Relaxed structures: Im-3m Mo(110) on I222 Ag2BaSnSe4(100)

9 cells of Mo(110) on 1 of Ag2BaSnSe4(100), with [1-12] along [010]; the film is strained by +2.1% and −3.0% in the plane and +0.2% along its normal. The learned potential PET-MAD placed the film on the substrate, for up to three pairs of terminations. DFT then relaxed up to 6 Å on each side of the interface, with the rest of the substrate held and the rest of the film rigid, and the same atoms of each slab alone.

The strained slab of Im-3m Mo(110) alone (Mo54), relaxed in r2SCAN+rVV10:
54
Lattice="7.4785 0 0 0 8.3494 0 0 0 24" pbc="T T F"
Mo 7.029 0.795 6.532
Mo 2.046 1.731 6.534
Mo 4.538 2.653 6.532
Mo 7.032 3.583 6.535
Mo 2.047 4.509 6.531
Mo 4.539 5.434 6.534
Mo 7.033 6.367 6.531
Mo 2.043 7.287 6.533
Mo 4.538 8.224 6.533
Mo 3.289 0.801 8.644
Mo 5.782 1.729 8.644
Mo 0.796 2.656 8.644
Mo 3.289 3.584 8.646
Mo 5.782 4.512 8.644
Mo 0.796 5.439 8.646
Mo 3.289 6.367 8.644
Mo 5.781 7.295 8.645
Mo 0.797 8.223 8.644
Mo 7.029 0.801 10.888
Mo 2.043 1.728 10.889
Mo 4.537 2.657 10.889
Mo 7.029 3.584 10.889
Mo 2.044 4.512 10.888
Mo 4.536 5.44 10.888
Mo 7.029 6.367 10.889
Mo 2.043 7.295 10.889
Mo 4.537 8.223 10.888
Mo 3.289 0.801 13.11
Mo 5.782 1.729 13.11
Mo 0.796 2.656 13.11
Mo 3.289 3.584 13.11
Mo 5.782 4.512 13.11
Mo 0.796 5.439 13.11
Mo 3.289 6.367 13.11
Mo 5.782 7.295 13.11
Mo 0.796 8.223 13.11
Mo 7.029 0.8 15.339
Mo 2.044 1.728 15.339
Mo 4.537 2.655 15.339
Mo 7.029 3.583 15.339
Mo 2.044 4.511 15.339
Mo 4.537 5.438 15.339
Mo 7.029 6.366 15.339
Mo 2.044 7.294 15.339
Mo 4.537 8.222 15.339
Mo 3.29 0.802 17.467
Mo 5.782 1.73 17.467
Mo 0.797 2.658 17.467
Mo 3.29 3.585 17.467
Mo 5.782 4.513 17.467
Mo 0.797 5.441 17.467
Mo 3.29 6.368 17.467
Mo 5.782 7.296 17.467
Mo 0.797 8.224 17.467
